Relaxed point defects in W2SSe3BiBr2Cl (P-1)

Each is one defect in a periodic cell, named by the atoms that it adds and removes. Nearby atoms may have rearranged, and its site needn't be the most stable one. Unless it was free, the lattice is the bulk crystal's, which may come from another functional.

As in place of one Se atom (AsBi28Br56Cl28S28Se83W56, charge -1), relaxed in r2SCAN+rVV10:
280
Lattice="-3.3027 17.1602 -0.1261 13.2128 11.4402 0.0927 6.2788 0.1447 -26.4528" pbc="T T T"
Se 3.789 16.848 -24.979
Se 5.426 19.683 -24.975
Se 5.44 8.245 -24.921
Se 8.741 8.245 -24.881
Se 7.098 11.115 -24.918
Se 5.443 13.975 -24.949
Se 8.747 13.962 -24.914
Se 12.055 13.966 -24.873
Se 10.407 16.831 -24.908
Se 8.744 19.686 -24.94
Se 12.05 19.682 -24.904
Se 15.357 19.688 -24.864
Se 13.705 22.557 -24.9
Se 12.049 25.412 -24.931
Se 15.351 25.412 -24.892
S 7.088 5.377 -24.765
Se 10.395 5.389 -24.846
Se 12.043 8.241 -24.845
S 3.792 11.113 -24.838
S 10.396 11.105 -24.763
Se 13.704 11.113 -24.841
Se 15.366 13.964 -24.833
As 18.656 13.969 -24.835
S 7.099 16.827 -24.83
S 13.708 16.824 -24.75
Se 17.015 16.822 -24.829
S 10.396 22.546 -24.821
S 17.01 11.119 -24.68
W 5.462 6.334 -23.254
W 3.775 9.253 -23.292
W 5.392 12.054 -23.289
W 3.772 14.934 -23.313
W 7.082 14.969 -23.284
W 5.47 17.764 -23.313
W 8.698 17.766 -23.28
W 7.074 20.649 -23.305
W 10.381 20.686 -23.276
W 11.995 23.49 -23.273
W 13.68 26.411 -23.262
W 7.065 3.52 -23.217
W 8.69 6.33 -23.217
W 12.067 6.326 -23.179
W 7.07 9.215 -23.249
W 10.375 9.246 -23.217
W 13.674 9.211 -23.173
W 8.766 12.047 -23.248
W 11.996 12.045 -23.213
W 15.367 12.045 -23.169
W 10.38 14.928 -23.241
W 16.996 14.925 -23.16
W 13.683 14.966 -23.204
W 12.074 17.766 -23.238
W 15.302 17.772 -23.201
W 13.682 20.654 -23.233
W 15.373 23.492 -23.23
W 18.604 12.065 -23.129
S 3.762 11.126 -21.778
S 7.071 16.838 -21.766
S 10.367 22.559 -21.761
S 7.058 5.405 -21.707
S 10.366 11.118 -21.701
S 13.675 16.839 -21.692
Se 3.763 16.857 -21.67
Se 5.403 19.693 -21.664
Se 5.404 2.545 -21.565
Se 5.398 8.265 -21.606
Se 8.703 8.265 -21.57
Se 7.058 11.137 -21.606
S 16.968 11.123 -21.623
Se 5.407 13.988 -21.638
Se 8.706 13.979 -21.599
Se 12.012 13.981 -21.562
Se 10.367 16.852 -21.598
Se 8.71 19.702 -21.631
Se 12.009 19.7 -21.592
Se 15.316 19.708 -21.554
Se 13.665 22.578 -21.59
Se 12.008 25.426 -21.622
Se 15.309 25.425 -21.582
Se 10.358 5.412 -21.537
Se 12.002 8.258 -21.532
Se 13.661 11.133 -21.528
Se 15.308 13.974 -21.521
Se 16.972 16.86 -21.519
Br 6.54 5.846 -18.277
Br 6.485 9.704 -18.262
Br 3.239 11.566 -18.344
Br 9.845 11.566 -18.268
Br 3.181 15.424 -18.331
Br 9.787 15.424 -18.255
Br 6.541 17.286 -18.335
Br 13.146 17.286 -18.26
Br 6.486 21.145 -18.322
Br 9.845 23.007 -18.327
Cl 3.197 7.72 -18.155
Br 13.089 9.705 -18.186
Br 16.449 11.566 -18.194
Br 16.393 15.425 -18.179
Cl 3.198 19.16 -18.211
Br 13.09 21.145 -18.245
Cl 9.806 7.72 -18.079
Cl 6.503 13.441 -18.147
Cl 13.106 13.439 -18.07
Cl 9.804 19.161 -18.139
Cl 13.108 24.88 -18.13
Bi 2.102 9.638 -16.572
Bi 2.069 13.464 -16.6
Bi 5.403 15.359 -16.566
Bi 5.371 19.185 -16.593
Bi 8.707 21.078 -16.556
Bi 5.403 3.918 -16.507
Bi 5.372 7.74 -16.534
Bi 11.98 7.743 -16.456
Bi 8.708 9.637 -16.497
Bi 8.675 13.463 -16.524
Bi 15.283 13.463 -16.451
Bi 12.011 15.358 -16.489
Bi 11.977 19.182 -16.516
Bi 12.012 26.801 -16.548
Cl 0.966 15.375 -14.996
Cl 7.572 3.936 -14.862
Cl 4.27 9.654 -14.929
Cl 10.875 9.654 -14.852
Cl 7.572 15.376 -14.922
Cl 10.876 21.095 -14.912
Br 4.288 1.948 -14.765
Br 4.205 5.819 -14.762
Br 7.593 7.667 -14.758
Br 7.509 11.538 -14.754
Br 4.289 13.388 -14.825
Cl 14.179 15.375 -14.846
Br 4.206 17.258 -14.822
Br 7.593 19.108 -14.816
Br 7.508 22.979 -14.813
Br 10.897 24.827 -14.809
Br 14.115 11.538 -14.678
Br 10.896 13.386 -14.749
Br 10.812 17.258 -14.745
Br 14.198 19.108 -14.741
Br 14.115 22.978 -14.737
Br 2.072 17.207 -11.804
Br 5.291 3.917 -11.675
Br 2.072 5.767 -11.746
Br 8.679 5.766 -11.67
Br 1.99 9.637 -11.743
Br 8.597 9.637 -11.667
Br 5.376 11.487 -11.738
Br 11.982 11.486 -11.661
Br 5.293 15.359 -11.735
Br 11.9 15.357 -11.659
Br 8.679 17.207 -11.729
Br 8.596 21.078 -11.726
Br 11.982 22.927 -11.72
Br 11.901 26.798 -11.718
Cl 5.313 7.65 -11.572
Cl 2.009 13.369 -11.637
Cl 8.616 13.369 -11.561
Cl 5.313 19.091 -11.632
Cl 11.918 19.091 -11.555
Cl 8.616 24.808 -11.621
Cl 15.222 13.37 -11.487
Bi 4.212 9.562 -9.976
Bi 4.179 13.388 -10.003
Bi 0.908 15.283 -10.041
Bi 7.514 15.283 -9.967
Bi 7.481 19.108 -9.994
Bi 4.21 21.002 -10.035
Bi 10.816 21.003 -9.957
Bi 10.786 24.828 -9.986
Bi 4.177 1.947 -9.943
Bi 7.481 7.668 -9.936
Bi 10.817 9.561 -9.899
Bi 10.785 13.388 -9.925
Bi 14.12 15.282 -9.89
Bi 14.087 19.108 -9.918
Cl 3.08 3.865 -8.354
Cl 3.082 15.306 -8.414
Cl 6.383 21.025 -8.406
Cl 6.385 9.584 -8.346
Cl 12.991 9.585 -8.271
Br -0.205 13.32 -8.305
Cl 9.686 15.304 -8.337
Br -0.262 17.179 -8.292
Br 3.099 19.039 -8.298
Cl 12.99 21.025 -8.329
Br 6.343 5.738 -8.159
Br 3.098 7.6 -8.239
Br 9.704 7.6 -8.162
Br 3.041 11.459 -8.226
Br 9.647 11.459 -8.15
Br 6.402 13.32 -8.23
Br 13.008 13.32 -8.154
Br 6.343 17.179 -8.218
Br 9.704 19.041 -8.221
Br 9.647 22.9 -8.209
Br 12.949 17.179 -8.142
Se -0.783 11.888 -4.966
Se 0.876 14.763 -4.964
Se 2.52 17.608 -4.957
Se 4.179 20.483 -4.955
Se 0.874 3.321 -4.903
Se 4.174 3.317 -4.865
Se 2.519 6.167 -4.898
Se 0.872 9.037 -4.933
Se 4.179 9.042 -4.896
Se 7.479 9.038 -4.857
Se 5.824 11.888 -4.89
Se 4.175 14.758 -4.924
Se 7.484 14.762 -4.887
S -0.79 17.623 -4.86
Se 9.128 17.607 -4.88
Se 7.479 20.477 -4.916
Se 10.786 20.481 -4.879
Se 5.824 23.328 -4.949
Se 10.781 26.199 -4.907
Se 10.787 9.044 -4.82
S 2.514 11.902 -4.794
Se 12.43 11.89 -4.813
Se 10.783 14.756 -4.847
S 5.818 17.622 -4.785
S 9.121 23.343 -4.777
S 5.817 6.182 -4.726
S 9.122 11.903 -4.717
S 12.423 17.621 -4.708
W 0.813 5.253 -3.256
W 2.506 8.09 -3.254
W 0.885 10.972 -3.283
W -0.798 13.811 -3.321
W 2.503 13.775 -3.279
W -2.419 16.694 -3.349
W 0.813 16.695 -3.316
W 4.188 16.693 -3.274
W 2.506 19.531 -3.313
W 5.806 19.495 -3.271
W 4.117 22.415 -3.307
W 7.492 22.412 -3.266
W 9.11 25.215 -3.262
W 2.501 2.336 -3.219
W 4.188 5.253 -3.214
W 5.806 8.055 -3.212
W 9.113 8.091 -3.178
W 4.117 10.975 -3.248
W 7.492 10.973 -3.206
W 10.724 10.976 -3.171
W 5.809 13.811 -3.245
W 9.11 13.776 -3.202
W 12.415 13.811 -3.164
W 7.419 16.695 -3.239
W 10.794 16.691 -3.197
W 9.112 19.53 -3.236
W 12.412 19.494 -3.195
W 10.723 22.414 -3.231
S -0.819 17.636 -1.8
S 5.787 6.195 -1.666
Se -0.823 11.909 -1.652
S 2.484 11.915 -1.734
S 9.091 11.915 -1.657
S 5.787 17.635 -1.725
S 9.091 23.355 -1.717
Se 0.834 3.339 -1.582
Se 4.135 3.334 -1.551
Se 2.48 6.188 -1.583
Se 0.833 9.054 -1.62
Se 4.138 9.06 -1.58
Se 5.784 11.909 -1.576
Se 0.835 14.78 -1.648
Se 4.136 14.774 -1.611
Se 7.442 14.78 -1.57
Se 2.48 17.629 -1.643
Se 9.087 17.628 -1.566
S 12.394 17.634 -1.648
Se 4.138 20.5 -1.639
Se 7.439 20.494 -1.603
Se 10.745 20.499 -1.563
Se 5.784 23.349 -1.635
Se 10.742 26.215 -1.593
Se 7.44 9.054 -1.544
Se 10.745 9.06 -1.503
Se 12.39 11.91 -1.493
Se 10.744 14.773 -1.529

As in place of one Se atom (AsBi28Br56Cl28S28Se83W56, atomic moments summing to 0.9 μB), relaxed in r2SCAN+rVV10:
280
Lattice="-3.3027 17.1602 -0.1261 13.2128 11.4402 0.0927 6.2788 0.1447 -26.4528" pbc="T T T"
Se 5.446 13.972 -24.962
Se 3.794 16.842 -24.997
Se 5.435 19.681 -24.993
Se 8.748 19.685 -24.953
Se 10.398 5.389 -24.861
Se 8.743 8.248 -24.895
Se 12.043 8.239 -24.858
Se 5.44 8.25 -24.936
S 3.792 11.114 -24.851
Se 7.099 11.116 -24.931
Se 13.699 11.109 -24.856
Se 8.749 13.961 -24.927
Se 12.053 13.966 -24.887
Se 15.359 13.963 -24.852
Se 10.409 16.83 -24.922
Se 12.051 19.682 -24.917
Se 15.355 19.691 -24.877
Se 13.705 22.556 -24.913
Se 12.047 25.409 -24.944
Se 15.351 25.409 -24.907
S 7.091 5.383 -24.782
S 10.396 11.105 -24.776
As 18.656 13.969 -24.839
S 7.105 16.823 -24.845
S 13.707 16.826 -24.765
Se 17.012 16.828 -24.847
S 10.397 22.545 -24.833
S 17.006 11.113 -24.697
W 5.462 6.337 -23.276
W 7.071 9.216 -23.265
W 3.775 9.254 -23.309
W 8.767 12.047 -23.263
W 5.393 12.053 -23.305
W 3.774 14.934 -23.332
W 10.38 14.929 -23.256
W 7.083 14.966 -23.3
W 5.475 17.762 -23.335
W 8.701 17.766 -23.297
W 12.074 17.766 -23.254
W 7.075 20.647 -23.323
W 10.382 20.685 -23.291
W 11.995 23.489 -23.288
W 13.679 26.409 -23.282
W 7.068 3.522 -23.244
W 8.691 6.331 -23.236
W 12.066 6.324 -23.196
W 10.376 9.247 -23.233
W 13.674 9.21 -23.189
W 11.995 12.046 -23.23
W 15.364 12.044 -23.191
W 18.604 12.06 -23.157
W 16.994 14.926 -23.185
W 13.683 14.965 -23.223
W 15.303 17.774 -23.219
W 13.681 20.654 -23.248
W 15.373 23.493 -23.246
S 3.762 11.126 -21.795
S 7.073 16.837 -21.786
S 10.367 22.558 -21.778
S 7.058 5.405 -21.731
S 10.366 11.118 -21.718
Se 5.408 13.987 -21.655
S 13.676 16.839 -21.711
Se 3.764 16.857 -21.693
Se 5.403 19.692 -21.686
Se 5.404 2.545 -21.592
Se 10.358 5.411 -21.555
Se 5.399 8.265 -21.624
Se 8.704 8.266 -21.587
Se 7.059 11.137 -21.621
S 16.967 11.124 -21.647
Se 8.707 13.978 -21.614
Se 12.013 13.981 -21.579
Se 10.368 16.852 -21.613
Se 8.711 19.701 -21.646
Se 12.01 19.699 -21.606
Se 15.317 19.709 -21.571
Se 13.666 22.578 -21.605
Se 12.007 25.425 -21.638
Se 15.31 25.426 -21.599
Se 12.002 8.257 -21.548
Se 13.661 11.132 -21.547
Se 15.309 13.974 -21.543
Se 16.973 16.86 -21.54
Br 3.238 11.565 -18.36
Br 6.541 17.286 -18.351
Br 6.54 5.845 -18.294
Br 6.486 9.702 -18.28
Br 9.845 11.565 -18.283
Br 3.182 15.422 -18.349
Br 9.788 15.423 -18.272
Br 13.146 17.285 -18.276
Br 6.487 21.142 -18.34
Br 13.092 21.143 -18.262
Br 9.845 23.006 -18.343
Cl 3.2 7.722 -18.174
Br 13.09 9.703 -18.204
Br 16.449 11.564 -18.211
Cl 6.505 13.442 -18.166
Br 16.395 15.423 -18.198
Cl 3.201 19.161 -18.232
Cl 9.806 19.163 -18.157
Cl 9.808 7.721 -18.098
Cl 13.108 13.441 -18.089
Cl 13.112 24.882 -18.149
Bi 2.104 9.635 -16.578
Bi 2.069 13.463 -16.606
Bi 5.405 15.356 -16.572
Bi 5.371 19.183 -16.599
Bi 8.708 21.076 -16.562
Bi 12.013 26.798 -16.555
Bi 5.405 3.915 -16.514
Bi 5.372 7.739 -16.54
Bi 11.979 7.743 -16.462
Bi 8.709 9.635 -16.502
Bi 8.675 13.462 -16.53
Bi 15.283 13.462 -16.459
Bi 12.012 15.355 -16.495
Bi 11.977 19.181 -16.522
Cl 0.967 15.374 -15.008
Cl 7.573 3.934 -14.873
Cl 4.272 9.651 -14.94
Cl 10.876 9.653 -14.863
Cl 7.573 15.374 -14.933
Cl 14.18 15.373 -14.857
Cl 10.877 21.093 -14.923
Br 4.287 1.948 -14.776
Br 4.209 5.817 -14.773
Br 7.593 7.668 -14.768
Br 7.512 11.537 -14.764
Br 4.289 13.39 -14.834
Br 10.896 13.388 -14.759
Br 4.21 17.257 -14.832
Br 10.816 17.256 -14.755
Br 7.593 19.109 -14.827
Br 14.198 19.109 -14.751
Br 7.512 22.978 -14.823
Br 10.897 24.829 -14.818
Br 14.12 11.537 -14.689
Br 14.12 22.977 -14.746
Br 2.068 17.208 -11.795
Br 5.292 3.916 -11.667
Br 2.068 5.768 -11.737
Br 8.675 5.767 -11.661
Br 1.99 9.635 -11.734
Br 8.596 9.636 -11.657
Br 5.371 11.488 -11.729
Br 11.978 11.487 -11.652
Br 5.294 15.358 -11.726
Br 8.675 17.208 -11.72
Br 8.596 21.077 -11.717
Br 11.979 22.929 -11.712
Br 11.902 26.797 -11.708
Cl 5.312 7.652 -11.562
Cl 2.008 13.372 -11.628
Cl 8.616 13.371 -11.551
Br 11.9 15.355 -11.649
Cl 5.312 19.092 -11.622
Cl 8.615 24.811 -11.612
Cl 15.22 13.371 -11.476
Cl 11.917 19.092 -11.545
Bi 4.211 9.563 -9.966
Bi 4.177 13.39 -9.994
Bi 0.908 15.284 -10.032
Bi 7.514 15.283 -9.957
Bi 7.479 19.11 -9.985
Bi 4.21 21.003 -10.026
Bi 10.784 24.831 -9.977
Bi 4.176 1.95 -9.934
Bi 7.479 7.669 -9.926
Bi 10.817 9.562 -9.89
Bi 10.784 13.39 -9.916
Bi 14.12 15.283 -9.881
Bi 14.085 19.11 -9.909
Bi 10.817 21.004 -9.949
Cl 3.079 15.304 -8.394
Cl 6.38 21.024 -8.386
Cl 3.077 3.864 -8.334
Cl 6.382 9.582 -8.326
Cl 12.988 9.583 -8.251
Br -0.207 13.322 -8.287
Cl 9.684 15.303 -8.317
Br -0.261 17.18 -8.274
Br 3.098 19.042 -8.28
Cl 12.987 21.023 -8.309
Br 3.097 7.602 -8.221
Br 3.041 11.46 -8.21
Br 6.4 13.322 -8.212
Br 6.344 17.18 -8.201
Br 9.703 19.043 -8.204
Br 9.648 22.901 -8.193
Br 6.344 5.739 -8.142
Br 9.703 7.603 -8.144
Br 9.648 11.459 -8.132
Br 13.007 13.323 -8.135
Br 12.951 17.18 -8.124
Se 0.875 3.322 -4.881
Se 2.518 6.166 -4.877
Se 0.871 9.036 -4.914
Se 4.179 9.042 -4.878
Se -0.783 11.888 -4.948
Se 5.825 11.889 -4.871
Se 0.875 14.763 -4.945
Se 4.175 14.758 -4.906
Se 7.485 14.763 -4.867
Se 2.519 17.609 -4.939
Se 9.128 17.606 -4.861
Se 4.179 20.483 -4.937
Se 7.478 20.477 -4.898
Se 10.786 20.481 -4.86
Se 5.824 23.329 -4.931
Se 10.781 26.2 -4.886
Se 4.172 3.317 -4.844
Se 7.479 9.039 -4.838
Se 10.787 9.045 -4.799
S 2.514 11.903 -4.775
Se 12.43 11.89 -4.791
Se 10.782 14.757 -4.825
S -0.791 17.624 -4.837
S 5.818 17.623 -4.766
S 9.121 23.343 -4.757
S 5.816 6.183 -4.706
S 9.123 11.904 -4.694
S 12.424 17.62 -4.685
W 0.885 10.973 -3.264
W -0.797 13.811 -3.302
W 2.503 13.775 -3.261
W -2.42 16.694 -3.325
W 0.813 16.695 -3.295
W 4.188 16.693 -3.255
W 2.506 19.531 -3.294
W 5.806 19.496 -3.252
W 4.117 22.415 -3.288
W 2.501 2.336 -3.196
W 0.813 5.253 -3.232
W 4.188 5.253 -3.194
W 2.506 8.091 -3.235
W 5.806 8.056 -3.192
W 9.113 8.091 -3.159
W 4.117 10.975 -3.23
W 7.492 10.973 -3.186
W 5.809 13.812 -3.227
W 9.11 13.777 -3.179
W 7.419 16.696 -3.219
W 10.794 16.691 -3.174
W 9.112 19.531 -3.218
W 12.412 19.495 -3.174
W 7.491 22.413 -3.247
W 10.723 22.415 -3.212
W 9.109 25.215 -3.241
W 10.724 10.976 -3.148
W 12.415 13.811 -3.143
S -0.818 17.635 -1.781
S 2.484 11.916 -1.717
Se -2.47 14.773 -1.67
S 5.786 17.636 -1.708
S 9.09 23.354 -1.699
Se 0.832 3.338 -1.565
Se 2.481 6.19 -1.566
S 5.788 6.196 -1.648
Se 0.833 9.055 -1.604
Se 4.138 9.06 -1.565
Se -0.823 11.909 -1.636
Se 5.783 11.91 -1.56
S 9.09 11.915 -1.637
Se 0.835 14.779 -1.632
Se 4.135 14.775 -1.596
Se 7.44 14.781 -1.554
Se 2.481 17.63 -1.627
S 12.393 17.636 -1.629
Se 4.138 20.501 -1.624
Se 7.439 20.494 -1.588
Se 5.784 23.349 -1.619
Se 4.137 3.335 -1.535
Se 7.44 9.054 -1.528
Se 10.744 9.059 -1.486
Se 12.39 11.913 -1.476
Se 10.745 14.773 -1.511
Se 9.086 17.63 -1.549
Se 10.743 20.5 -1.547
